Relaxed structures from a DFT study of these cases:
- an O vacancy with added 2 H near the interface of amorphous HfO2 on amorphous InGa3Zn2O8
- an O vacancy near the interface of amorphous HfO2 on amorphous InGa3Zn2O8

They can include metastable forms and reference structures, such as a clean host or a free molecule. Learned potentials proposed many of the starting structures, and made any amorphous part.

A periodic cell (Ga30H2Hf40In10O159Zn20, charge +2), relaxed in r2SCAN:
261
Lattice="11 0 0 0 11 0 0 0 25.96" pbc="T T T"
Ga 0.877 4.828 0.211
O 0.635 1.315 0.375
Ga 1.823 9.336 0.555
O 4.534 5.719 0.731
O 4.3 10.972 0.662
O 0.573 8.009 0.817
O 3.466 8.442 0.913
Zn 4.772 1.873 0.997
O 10.277 5.809 0.965
In 9.738 2.416 1.088
O 7.69 9.954 1.328
Zn 7.278 0.839 1.726
O 1.84 5.486 1.698
O 7.193 5.845 1.707
Zn 7.092 7.952 1.781
In 9.781 9.811 1.836
O 1.03 10.343 1.936
Ga 1.401 1.273 2.131
O 6.228 2.597 2.141
Zn 5.724 4.556 2.085
Ga 4.507 9.756 2.098
O 3.158 2.001 2.184
Ga 0.513 6.755 2.287
O 9.05 7.774 2.321
O 0.592 3.013 2.388
O 9.333 0.849 2.48
Ga 8.906 5.577 2.524
In 3.47 6.748 2.456
O 8.9 3.695 2.555
Zn 2.632 3.816 2.704
O 5.239 8.055 2.848
O 5.765 0.037 3.007
O 1.707 7.838 3.18
O 4.247 4.874 3.373
O 3.338 10.136 3.477
Zn 7.558 2.84 3.624
O 10.592 5.773 3.575
Zn 4.04 0.981 3.706
Ga 1.497 9.65 3.732
Ga 0.168 4.043 3.896
O 10.306 9.621 4.001
O 1.169 0.736 4.072
O 8.173 6.028 4.28
In 10.08 0.774 4.51
In 9.056 7.928 4.476
Ga 6.734 10.62 4.491
O 1.902 4.236 4.582
Ga 5.448 7.853 4.695
O 7.097 8.853 4.701
O 3.477 6.875 4.863
O 8.02 0.929 4.965
O 10.225 2.942 5.038
O 6.608 3.518 5.104
Ga 3.475 5.024 5.153
O 3.689 1.901 5.296
Ga 7.208 5.16 5.529
O 1.626 9.337 5.607
O 5.886 6.401 5.701
O 5.884 0.177 6.031
In 1.899 1.197 6.034
Ga 2.746 8.01 6.088
Zn 5.066 2.859 6.156
O 4.556 8.668 6.34
O 9.716 7.875 6.456
O 10.802 0.302 6.576
Zn 0 9.296 6.666
Ga 7.47 1.054 6.79
Ga 10.425 3.33 6.812
O 4.076 4.492 6.834
Ga 4.71 10.344 7.14
O 1.053 2.627 7.325
O 10.508 5.082 7.335
O 7.925 5.159 7.263
Zn 5.629 7.213 7.376
O 3.018 0.014 7.466
O 9.082 2.249 7.602
O 6.304 2.276 7.576
Ga 9.127 6.563 7.587
O 2.006 7.393 7.664
O 8.309 10.702 7.842
Zn 0.996 5.789 8.159
Ga 9.946 0.552 8.261
O 7.36 7.579 8.289
In 7.673 3.566 8.646
O 0.334 9.823 8.685
O 5.747 10.304 8.66
Ga 4.169 4.622 8.754
O 4.504 6.63 8.84
Ga 7.429 9.366 8.863
Ga 2.146 10.353 8.958
Zn 1.693 2.619 9.057
O 3.72 2.832 9.14
Zn 5.425 1.526 9.155
O 10.145 6.912 9.199
Ga 2.814 7.373 9.396
O 5.993 4.591 9.583
O 2.356 5.443 9.572
O 3.414 9.157 9.584
O 1.855 0.754 10.075
O 9.893 0.943 10.107
O 7.14 2.03 10.092
In 6.241 6.63 10.113
Ga 10.702 8.692 10.06
O 8.9 9.25 10.199
O 8.914 4.074 10.402
Ga 9.644 5.751 10.533
O 6.413 8.771 10.536
O 1.33 7.82 10.566
Ga 4.848 9.873 10.626
O 4.809 0.691 10.746
O 1.087 3.19 10.775
Ga 8.286 0.943 11.029
In 3.299 1.987 11.18
O 8.133 6.622 11.18
Zn 0.425 0.409 11.348
Ga 1.849 4.817 11.412
Zn 7.147 3.436 11.507
O 3.547 4.024 11.652
O 10.978 5.403 11.698
Ga 7.879 8.938 11.737
O 5.08 6.684 11.85
O 0.063 9.567 11.887
In 10.245 3.145 12.022
H 7.939 6.639 12.148
O 7.576 10.704 12.234
Ga 1.257 8.081 12.443
O 4.528 9.424 12.383
O 8.32 2.11 12.512
Ga 4.709 5.067 12.509
O 2.149 6.372 12.797
O 0.041 1.439 12.92
O 6.256 4.19 12.946
O 2.882 1.043 12.983
Zn 5.615 8.067 13.173
O 1.356 3.909 13.343
O 7.607 7.925 13.256
O 10.659 7.576 13.476
Zn 3.477 10.296 13.635
O 9.755 4.263 13.844
Hf 0.232 5.649 13.818
Zn 10.261 9.535 13.782
O 2.207 8.648 14.038
Hf 7.397 0.792 14.09
Hf 1.612 2.117 14.053
O 4.279 5.243 14.365
O 5.762 2.066 14.708
Zn 8.394 6.842 14.706
Hf 3.192 6.942 14.71
O 8.859 10.588 14.702
Hf 5.762 4.051 15.019
O 4.952 7.931 14.982
O 0.408 10.547 15.059
O 8.51 2.087 15.303
O 6.078 10.624 15.26
O 7.437 5.092 15.395
O 1.529 5.858 15.353
H 9.833 6.045 15.378
O 3.098 2.554 15.517
O 3.267 10.639 15.546
O 0.492 2.093 15.759
Hf 9.182 3.935 15.807
Hf 9.985 0.745 16.016
Hf 4.602 1.044 16.115
O 7.88 7.836 16.236
Hf 1.635 9.464 16.172
Hf 6.133 8.906 16.489
O 2.732 7.661 16.644
O 10.958 8.024 16.723
O 10.984 4.263 16.893
O 5.535 3.993 17.017
Hf 1.857 3.001 17.155
Hf 0.899 6.307 17.248
O 10.071 10.39 17.504
O 5.942 1.22 17.607
O 8.467 4.362 17.629
O 5.463 7.2 17.596
O 9.586 1.916 17.766
Hf 9.142 8.492 17.776
O 3.5 1.895 17.897
Hf 6.85 5.674 17.872
O 7.477 9.71 17.909
O 2.096 10.141 17.915
O 4.915 9.725 17.956
O 2.244 4.815 18.053
Hf 3.713 8.072 18.511
O 1.038 1.842 18.58
O 8.244 6.869 18.735
Hf 5.296 2.864 18.812
Hf 10.091 3.706 18.872
O 10.784 5.757 18.905
O 1.683 7.478 18.984
Hf 10.09 0.508 19.202
Hf 6.431 10.965 19.248
Hf 2.68 0.526 19.348
O 6.079 4.798 19.44
O 10.173 8.413 19.547
O 6.937 2.11 19.776
O 3.854 6.469 19.752
O 4.641 0.949 19.993
Hf 1.817 5.602 20.027
O 3.239 9.44 20.109
O 8.411 10.825 20.106
O 8.845 4.539 20.193
O 0.749 10.828 20.176
O 0.732 3.91 20.335
O 9.835 2.148 20.426
O 4.202 3.455 20.439
Hf 9.492 6.498 20.47
Hf 0.962 8.807 20.555
O 6.169 9.761 20.94
O 2.364 1.631 21.138
Hf 4.781 5.312 21.244
Hf 7.672 3.239 21.293
O 0.455 6.783 21.276
O 8.1 7.694 21.331
Hf 0.541 2.282 21.548
O 2.686 5.569 21.819
Hf 8.144 9.638 21.813
Hf 4.385 9.045 21.891
O 10.328 9.458 21.942
Hf 4.226 2.013 22.018
O 6.689 4.888 21.986
O 5.333 7.183 22.034
O 2.298 8.438 22.166
O 9.177 5.685 22.438
O 6.257 2.131 22.479
O 4.232 10.962 22.519
O 8.737 2.802 22.946
O 4.29 3.964 22.921
Hf 7.274 6.675 22.954
O 0.488 3.473 23.129
Hf 1.648 6.766 23.128
O 0.449 0.927 23.226
O 7.25 8.703 23.494
O 8.713 10.753 23.492
Hf 10.699 10.143 23.77
Hf 9.662 4.389 23.899
O 3.182 1.71 24.02
O 0.329 8.187 23.984
O 4.301 8.918 24.018
Hf 7.113 2.183 24.406
O 3.123 6.359 24.429
O 0.328 5.779 24.535
O 5.819 5.953 24.464
Hf 3.933 10.857 24.565
O 6.079 0.297 24.669
Hf 1.28 2.177 24.67
O 8.518 6.503 24.712
Hf 4.16 4.47 24.818
O 1.924 10.274 24.951
O 8.039 3.898 25.075
Hf 7.517 9.963 25.159
O 5.434 2.98 25.408
Hf 10.198 7.345 25.424
Hf 4.664 7.448 25.366
O 10.685 3.482 25.531
O 2.344 3.812 25.486
O 9.62 9.401 25.529
Zn 7.211 5.459 25.813
O 8.212 1.245 25.877
O 6.327 8.37 25.953

A periodic cell (Ga30H2Hf40In10O159Zn20, charge +2), relaxed in r2SCAN:
261
Lattice="11 0 0 0 11 0 0 0 25.96" pbc="T T T"
Ga 0.871 4.803 0.245
O 0.637 1.303 0.373
Ga 1.831 9.316 0.56
O 4.539 5.696 0.731
O 4.288 10.976 0.664
O 0.602 7.972 0.794
O 3.486 8.435 0.912
Zn 4.776 1.872 1.006
O 10.273 5.789 0.978
In 9.723 2.433 1.091
O 7.679 9.953 1.327
Zn 7.274 0.847 1.712
O 1.848 5.492 1.712
O 7.196 5.858 1.709
Zn 7.101 7.957 1.796
In 9.782 9.833 1.827
O 1.034 10.338 1.926
Ga 1.406 1.289 2.116
O 6.226 2.617 2.148
Zn 5.731 4.571 2.115
Ga 4.508 9.768 2.101
O 3.162 2.021 2.183
Ga 0.517 6.766 2.291
O 9.079 7.796 2.303
O 0.597 3.042 2.357
O 9.33 0.863 2.467
Ga 8.907 5.589 2.531
In 3.471 6.771 2.468
O 8.895 3.707 2.567
Zn 2.666 3.832 2.726
O 5.241 8.078 2.86
O 5.764 0.061 2.985
O 1.708 7.861 3.172
O 4.254 4.931 3.398
O 3.342 10.159 3.481
Zn 7.555 2.846 3.643
O 10.59 5.797 3.58
Zn 4.053 1.002 3.71
Ga 1.496 9.668 3.729
Ga 0.186 4.072 3.869
O 1.163 0.766 4.037
O 10.302 9.665 3.992
O 8.157 6.096 4.255
In 10.077 0.82 4.495
In 9.068 7.974 4.471
Ga 6.752 10.674 4.466
O 1.912 4.27 4.577
Ga 5.445 7.924 4.713
O 7.108 8.912 4.692
O 8.008 1.026 4.914
O 3.454 6.937 4.898
O 10.263 2.981 5.025
O 6.59 3.598 5.088
Ga 3.459 5.094 5.177
O 3.678 1.976 5.264
Ga 7.189 5.241 5.507
O 1.616 9.379 5.604
O 5.87 6.477 5.722
O 5.873 0.278 5.969
In 1.883 1.263 5.984
Zn 5.043 2.94 6.143
Ga 2.757 8.085 6.13
O 4.571 8.75 6.348
O 9.721 7.952 6.45
O 10.801 0.361 6.55
Ga 7.436 1.174 6.746
Zn 10.996 9.367 6.679
Ga 10.457 3.453 6.785
O 4.063 4.563 6.861
Ga 4.731 10.447 7.107
O 7.908 5.283 7.23
O 1.049 2.669 7.299
O 10.527 5.199 7.295
O 3.022 0.083 7.406
Zn 5.663 7.298 7.409
O 9.074 2.378 7.522
O 6.281 2.379 7.557
Ga 9.105 6.67 7.603
O 2.029 7.524 7.731
O 8.294 10.835 7.779
Ga 9.91 0.718 8.184
Zn 0.936 5.958 8.226
O 7.375 7.728 8.28
In 7.662 3.681 8.578
O 5.737 10.497 8.635
O 0.376 9.879 8.691
Ga 4.238 4.745 8.775
Zn 1.917 2.655 8.924
O 4.548 6.722 8.891
Ga 7.407 9.526 8.854
Ga 2.186 10.389 8.893
Zn 5.441 1.6 9.201
O 3.828 2.96 9.213
O 10.172 6.99 9.197
Ga 2.839 7.47 9.469
O 2.368 5.571 9.59
O 3.434 9.246 9.636
O 6.035 4.705 9.651
O 1.949 0.82 9.992
O 9.951 1.144 10.021
O 7.174 2.115 10.034
Ga 10.673 8.717 9.998
O 8.907 9.445 10.126
O 8.879 4.298 10.222
In 6.308 6.758 10.203
O 6.374 8.947 10.524
O 1.246 3.27 10.629
Ga 9.504 5.967 10.647
O 1.296 7.877 10.652
Ga 4.814 10.005 10.726
O 4.807 0.824 10.844
Ga 8.341 1.127 11.03
Zn 0.507 0.298 11.107
O 8.13 6.968 11.249
In 3.252 2.075 11.305
Ga 1.826 4.962 11.34
Zn 7.145 3.639 11.375
In 10.413 3.088 11.554
O 10.887 5.327 11.682
Ga 7.91 8.935 11.664
O 3.433 4.103 11.811
O 5.018 6.758 11.88
O 10.928 9.532 11.915
O 7.717 10.887 12.222
O 8.533 2.512 12.325
Ga 4.707 5.127 12.544
O 4.494 9.553 12.473
Ga 1.009 8.044 12.559
O 10.833 1.191 12.66
O 6.182 4.109 12.921
O 1.97 6.319 12.85
O 2.588 0.998 12.963
Zn 5.567 8.138 13.204
O 0.914 3.626 13.306
H 8.869 3.764 13.342
O 7.458 8.478 13.371
Zn 10.148 10.491 13.415
O 10.465 7.343 13.563
Zn 3.315 10.313 13.684
O 9.264 4.474 13.916
Hf 0.154 5.44 13.87
Hf 7.111 0.618 14.136
O 2.013 8.637 14.092
Hf 1.199 1.832 14.15
O 4.264 5.25 14.405
O 5.434 1.87 14.463
Zn 8.786 7.672 14.47
Hf 3.112 6.94 14.73
O 8.749 10.526 14.756
Hf 5.642 3.867 14.957
O 4.851 7.949 14.998
O 0.422 10.926 15.102
O 1.546 5.692 15.342
O 5.968 10.549 15.348
O 8.034 1.998 15.353
O 10.576 2.334 15.352
O 2.534 2.311 15.611
O 3.176 10.596 15.609
H 10.131 5.647 15.683
O 7.17 4.8 15.761
Hf 9.129 3.763 15.896
Hf 9.673 0.736 16.095
Hf 4.489 1.075 16.154
O 7.918 7.665 16.205
Hf 1.47 9.516 16.221
Hf 6.124 8.796 16.496
O 2.624 7.639 16.633
O 4.877 3.255 16.693
O 10.921 7.964 16.663
O 0.137 4.02 17.064
Hf 0.841 6.195 17.188
Hf 1.944 3.028 17.371
O 5.441 7.108 17.524
O 10.25 10.331 17.485
O 5.895 1.05 17.616
O 8.667 4.414 17.684
Hf 7.029 5.74 17.668
O 9.396 1.83 17.832
Hf 9.187 8.46 17.77
O 7.555 9.706 17.793
O 3.421 1.707 18.013
O 4.984 9.567 18.05
O 2.119 10.009 17.971
O 2.329 4.899 18.085
Hf 3.684 7.995 18.484
O 0.905 1.758 18.558
O 8.278 6.882 18.742
Hf 5.293 2.733 18.753
Hf 10.145 3.604 18.915
O 6.106 4.588 18.916
O 10.8 5.709 18.921
O 1.664 7.453 19.011
Hf 10.127 0.428 19.219
Hf 6.448 10.874 19.251
Hf 2.706 0.378 19.428
O 10.185 8.4 19.543
O 6.953 2.004 19.769
O 3.862 6.43 19.787
O 4.667 0.862 20.042
Hf 1.796 5.604 20.025
O 3.253 9.371 20.137
O 8.43 10.725 20.086
O 8.875 4.47 20.227
O 0.773 10.778 20.238
O 0.795 3.842 20.303
O 4.326 3.429 20.441
O 9.857 2.058 20.471
Hf 9.487 6.437 20.472
Hf 0.962 8.748 20.576
O 6.184 9.703 20.97
O 2.393 1.618 21.121
Hf 7.664 3.167 21.266
Hf 4.694 5.284 21.319
O 0.428 6.749 21.302
O 8.099 7.648 21.321
Hf 0.564 2.233 21.564
O 6.661 4.87 21.822
O 2.642 5.519 21.842
Hf 8.157 9.587 21.823
Hf 4.396 9.003 21.909
Hf 4.251 1.971 22.016
O 10.323 9.417 21.957
O 5.319 7.143 22.073
O 2.299 8.39 22.189
O 9.149 5.648 22.441
O 6.259 2.102 22.492
O 4.224 10.928 22.528
O 4.271 3.936 22.942
Hf 7.269 6.629 22.939
O 8.712 2.787 22.955
O 0.48 3.448 23.124
O 0.463 0.895 23.231
Hf 1.632 6.733 23.16
O 7.273 8.644 23.503
O 8.712 10.721 23.498
Hf 10.7 10.114 23.781
Hf 9.651 4.366 23.908
O 3.181 1.687 24.024
O 0.313 8.156 23.994
O 4.311 8.895 24.034
Hf 7.119 2.156 24.412
O 3.13 6.333 24.434
O 5.827 5.905 24.453
O 0.32 5.751 24.554
Hf 3.926 10.835 24.573
O 6.081 0.265 24.672
Hf 1.281 2.165 24.674
O 8.524 6.455 24.706
Hf 4.158 4.441 24.849
O 1.923 10.243 24.949
O 8.04 3.869 25.097
Hf 7.515 9.932 25.16
O 5.435 2.952 25.407
Hf 10.186 7.32 25.442
Hf 4.678 7.419 25.368
O 10.684 3.464 25.53
O 2.339 3.792 25.506
O 9.623 9.383 25.542
Zn 7.212 5.438 25.822
O 8.218 1.227 25.879
O 6.343 8.333 25.953

A periodic cell (Ga30H2Hf40In10O159Zn20, charge +1, net moment 1 μB), relaxed in r2SCAN:
261
Lattice="11 0 0 0 11 0 0 0 25.96" pbc="T T T"
Ga 0.873 4.826 0.222
O 0.638 1.315 0.371
Ga 1.828 9.333 0.556
O 4.29 10.975 0.65
O 4.536 5.718 0.72
O 0.59 7.994 0.792
O 3.474 8.445 0.908
Zn 4.777 1.873 1
O 10.278 5.807 0.961
In 9.733 2.429 1.092
O 7.694 9.958 1.325
Zn 7.285 0.848 1.726
O 1.847 5.49 1.696
O 7.188 5.856 1.714
Zn 7.093 7.96 1.795
In 9.786 9.817 1.839
O 1.031 10.342 1.926
Ga 1.403 1.28 2.129
O 6.235 2.602 2.134
Zn 5.739 4.556 2.117
Ga 4.508 9.762 2.095
O 3.159 2.01 2.171
Ga 0.518 6.761 2.281
O 9.061 7.78 2.312
O 0.591 3.028 2.368
O 9.338 0.856 2.466
O 8.89 3.705 2.549
Ga 8.903 5.586 2.534
In 3.475 6.754 2.471
Zn 2.649 3.82 2.71
O 5.24 8.063 2.852
O 5.765 0.043 2.982
O 1.712 7.851 3.16
O 4.252 4.888 3.377
O 3.34 10.153 3.469
Zn 7.573 2.823 3.64
O 10.594 5.785 3.568
Zn 4.052 0.993 3.705
Ga 1.502 9.657 3.733
Ga 0.176 4.056 3.884
O 10.312 9.636 3.992
O 1.175 0.749 4.051
O 8.172 6.046 4.28
In 10.085 0.789 4.508
In 9.068 7.94 4.484
Ga 6.746 10.638 4.467
O 1.908 4.245 4.568
Ga 5.459 7.871 4.707
O 7.109 8.873 4.682
O 8.01 0.982 4.917
O 3.465 6.882 4.87
O 10.232 2.955 5.02
O 6.604 3.545 5.091
Ga 3.474 5.035 5.168
O 3.693 1.966 5.259
Ga 7.213 5.177 5.539
O 1.624 9.326 5.599
O 5.884 6.416 5.71
O 5.879 0.219 5.988
In 1.907 1.254 6.01
Ga 2.753 8.016 6.112
Zn 5.068 2.894 6.16
O 4.571 8.679 6.341
O 9.719 7.908 6.463
O 10.814 0.335 6.561
Zn 0.001 9.329 6.661
Ga 7.453 1.116 6.752
Ga 10.438 3.384 6.79
O 4.079 4.515 6.853
Ga 4.731 10.37 7.109
O 1.068 2.681 7.303
O 10.518 5.144 7.258
O 7.914 5.181 7.277
O 3.037 0.036 7.406
Zn 5.629 7.208 7.404
O 6.301 2.316 7.579
O 9.087 2.307 7.576
Ga 9.122 6.589 7.595
O 2.036 7.416 7.704
O 8.299 10.754 7.773
Ga 9.917 0.62 8.218
Zn 0.958 5.841 8.191
O 7.374 7.62 8.255
O 5.746 10.373 8.645
In 7.69 3.589 8.667
O 0.387 9.818 8.659
Ga 4.204 4.639 8.775
Ga 7.434 9.411 8.811
O 4.54 6.626 8.9
Ga 2.188 10.339 8.886
Zn 1.746 2.626 9.021
Zn 5.44 1.534 9.171
O 3.752 2.853 9.173
O 10.193 6.88 9.202
Ga 2.838 7.379 9.439
O 6.014 4.582 9.648
O 2.349 5.453 9.582
O 3.44 9.166 9.58
O 1.942 0.761 9.995
Ga 10.725 8.651 9.972
O 9.89 0.998 10.072
O 7.177 2.004 10.079
O 8.954 9.32 10.084
In 6.327 6.628 10.16
O 8.857 4.138 10.479
O 6.424 8.817 10.509
Ga 9.566 5.848 10.644
O 1.328 7.825 10.623
Ga 4.864 9.905 10.618
O 4.859 0.726 10.813
O 1.096 3.137 10.765
Ga 8.281 0.887 11.031
Zn 0.471 0.412 11.143
In 3.301 1.992 11.216
O 8.166 6.844 11.223
Ga 1.826 4.802 11.348
Zn 7.117 3.429 11.5
Ga 7.975 8.811 11.612
O 3.507 4.033 11.707
O 10.979 5.34 11.7
O 5.121 6.677 11.893
O 0.056 9.584 11.9
In 10.213 3.123 11.973
O 7.772 10.585 12.273
O 4.501 9.438 12.365
O 8.246 2.06 12.533
Ga 4.704 5.063 12.54
Ga 1.132 8.057 12.507
O 10.917 1.297 12.819
O 2.754 0.95 12.939
O 2.103 6.335 12.851
O 6.223 4.133 12.978
H 7.689 7.086 12.972
Zn 5.555 8.101 13.172
O 7.594 7.992 13.339
O 1.279 3.713 13.361
O 10.585 7.395 13.486
Zn 10.318 10.448 13.455
Zn 3.415 10.248 13.618
O 9.707 4.195 13.845
Hf 0.266 5.476 13.839
Hf 7.377 0.803 14.104
Hf 1.487 1.924 14.11
O 2.101 8.629 14.077
O 4.282 5.236 14.407
O 5.693 2.018 14.724
Hf 3.152 6.914 14.721
Zn 9.219 7.597 14.784
O 8.889 10.641 14.761
Hf 5.769 4.022 15.038
O 4.902 7.941 14.976
O 0.524 10.834 15.07
O 6.097 10.584 15.258
O 8.415 2.1 15.366
O 1.56 5.743 15.39
O 2.948 2.39 15.522
H 9.983 5.908 15.478
O 3.285 10.548 15.537
O 7.392 5.013 15.573
O 0.264 2.269 15.748
Hf 9.163 3.961 15.818
Hf 9.919 0.813 16.127
Hf 4.571 0.981 16.129
O 7.987 7.908 16.15
Hf 1.573 9.486 16.151
Hf 6.15 8.856 16.449
O 2.677 7.658 16.634
O 10.905 8.018 16.634
O 5.432 3.936 17.028
O 10.97 4.261 17.004
Hf 1.8 3.008 17.149
Hf 0.851 6.278 17.237
O 5.492 7.161 17.548
O 10.138 10.365 17.522
O 5.921 1.184 17.611
O 8.481 4.292 17.705
Hf 6.861 5.593 17.816
Hf 9.116 8.497 17.816
O 3.474 1.891 17.902
O 9.507 1.855 17.871
O 4.92 9.687 17.914
O 7.471 9.688 17.917
O 2.111 10.123 17.89
O 2.235 4.818 18.049
O 1.002 1.812 18.539
Hf 3.708 8.053 18.469
O 8.241 6.838 18.691
Hf 5.269 2.834 18.811
Hf 10.083 3.671 18.91
O 10.779 5.759 18.941
O 1.667 7.472 18.97
Hf 10.085 0.45 19.26
Hf 2.672 0.509 19.335
Hf 6.417 10.951 19.252
O 6.091 4.747 19.424
O 10.172 8.411 19.557
O 3.855 6.455 19.72
O 6.921 2.07 19.784
O 4.624 0.919 19.986
Hf 1.809 5.594 20.012
O 3.242 9.406 20.087
O 8.39 10.793 20.115
O 8.861 4.516 20.249
O 0.778 10.796 20.177
O 0.748 3.889 20.332
O 4.192 3.441 20.445
O 9.855 2.102 20.467
Hf 9.484 6.485 20.478
Hf 0.98 8.779 20.555
O 6.157 9.751 20.949
O 2.358 1.62 21.123
Hf 4.774 5.305 21.226
Hf 7.634 3.227 21.291
O 0.449 6.776 21.282
O 8.077 7.685 21.312
Hf 0.548 2.283 21.57
O 2.687 5.575 21.803
Hf 8.133 9.621 21.826
Hf 4.379 9.033 21.884
O 10.317 9.463 21.935
Hf 4.209 2.007 22.027
O 6.676 4.885 21.983
O 5.324 7.174 22.024
O 2.294 8.431 22.167
O 6.237 2.12 22.482
O 9.172 5.709 22.452
O 4.215 10.953 22.511
O 8.71 2.819 22.948
O 4.278 3.966 22.92
Hf 7.267 6.667 22.958
O 0.478 3.483 23.136
Hf 1.642 6.753 23.13
O 0.446 0.926 23.233
O 7.258 8.686 23.502
O 8.708 10.748 23.491
Hf 10.696 10.136 23.769
Hf 9.645 4.396 23.911
O 3.172 1.705 24.01
O 0.316 8.177 23.968
O 4.306 8.912 24.013
Hf 7.105 2.179 24.408
O 3.125 6.36 24.422
O 0.326 5.775 24.535
O 5.822 5.952 24.459
Hf 3.925 10.848 24.56
O 6.073 0.287 24.658
Hf 1.275 2.182 24.677
O 8.516 6.479 24.719
Hf 4.159 4.473 24.821
O 1.919 10.259 24.939
O 8.034 3.889 25.094
Hf 7.516 9.966 25.167
O 5.426 2.974 25.396
Hf 10.194 7.342 25.425
Hf 4.666 7.447 25.373
O 10.679 3.481 25.528
O 2.34 3.814 25.481
O 9.621 9.397 25.523
Zn 7.2 5.452 25.826
O 8.208 1.233 25.864
O 6.328 8.37 25.954
